Relaxed surfaces of Sc3SiS2 (C2/m)

Miller indices refer to the conventional cell with roughly a = 6.5 Å, b = 11.3 Å, c = 6.5 Å, beta = 109.5°. A slab's termination, or an adsorbate's site, needn't be the most stable one. Unless it was free, the lattice is the bulk crystal's, which may come from another functional.

A (131) slab (16 S, 24 Sc and 8 Si atoms), relaxed in r2SCAN:
48
Lattice="8.4108 0 0 3.3932 10.0661 0 0 0 22.9139" pbc="T T F"
Si 9.249 2.529 7.267
Si 7.597 5.858 7.267
S 5.89 0.827 7.411
S 4.231 4.221 7.442
S 2.609 7.577 7.421
S 5.886 9.218 7.433
Sc 3.339 1.685 7.615
Sc 6.743 3.354 7.634
Sc 1.7 5.037 7.617
Sc 5.143 6.696 7.636
Sc 8.428 8.362 7.613
Sc 0.028 0.07 7.653
Sc 5.867 0.828 10.138
Sc 0.872 2.515 10.068
Sc 4.209 4.176 10.124
S 10.107 5.037 10.141
Sc 7.602 5.887 10.069
S 5.056 6.711 10.139
Sc 10.939 7.563 10.119
Sc 5.938 9.246 10.139
S 8.41 0.008 10.177
Si 3.372 1.681 10.165
S 6.755 3.355 10.178
Si 8.435 8.385 10.165
S 9.225 2.512 12.736
Si 4.197 4.186 12.748
S 7.57 5.858 12.737
Si 10.938 7.548 12.749
S 5.873 0.83 12.773
Sc 3.36 1.691 12.79
Sc 6.698 3.352 12.846
Sc 1.702 5.039 12.776
Sc 5.025 6.687 12.775
Sc 8.434 8.37 12.795
S 5.906 9.222 12.775
Sc 11.772 10.046 12.844
Sc 5.869 0.83 15.297
Sc 9.237 2.512 15.28
Sc 4.23 4.181 15.299
Sc 7.541 5.796 15.261
Sc 10.945 7.57 15.3
Sc 5.82 9.237 15.277
S 3.339 1.646 15.472
S 10.089 5.04 15.503
S 5.077 6.714 15.481
S 8.354 8.356 15.493
Si 8.383 0.009 15.647
Si 6.731 3.338 15.647

A (10-1) slab (16 S, 24 Sc and 8 Si atoms), relaxed in r2SCAN:
48
Lattice="7.5354 0 0 0 11.2399 0 0 0 22.9077" pbc="T T F"
Si 3.754 3.751 7.266
Si 3.754 7.489 7.266
S 0.03 0 7.384
S 3.723 0 7.428
S 0.007 3.742 7.441
S 0.007 7.498 7.441
Sc 5.622 1.889 7.609
Sc 1.885 5.62 7.612
Sc 5.631 5.62 7.616
Sc 5.622 9.351 7.609
Sc 1.924 1.919 7.651
Sc 1.924 9.321 7.651
Sc 3.786 0 10.134
Sc 7.499 0 10.13
Sc 3.773 3.73 10.068
Sc 7.506 3.736 10.122
S 1.872 5.62 10.137
S 5.632 5.62 10.142
Sc 3.773 7.51 10.068
Sc 7.506 7.504 10.122
S 1.874 1.862 10.173
Si 5.642 1.875 10.159
S 1.874 9.378 10.173
Si 5.642 9.365 10.159
Si 7.501 3.745 12.748
S 3.734 3.758 12.734
S 3.734 7.482 12.734
Si 7.501 7.495 12.748
S 3.736 0 12.771
S 7.511 0 12.766
Sc 1.835 1.89 12.84
Sc 5.637 1.884 12.786
Sc 1.822 5.62 12.774
Sc 5.645 5.62 12.778
Sc 1.835 9.35 12.84
Sc 5.637 9.356 12.786
Sc 3.723 0 15.296
Sc 7.512 0 15.292
Sc 3.684 3.701 15.257
Sc 7.521 3.731 15.299
Sc 3.684 7.539 15.257
Sc 7.521 7.509 15.299
S 5.6 1.878 15.467
S 1.885 5.62 15.48
S 5.578 5.62 15.524
S 5.6 9.362 15.467
Si 1.854 1.869 15.641
Si 1.854 9.371 15.641
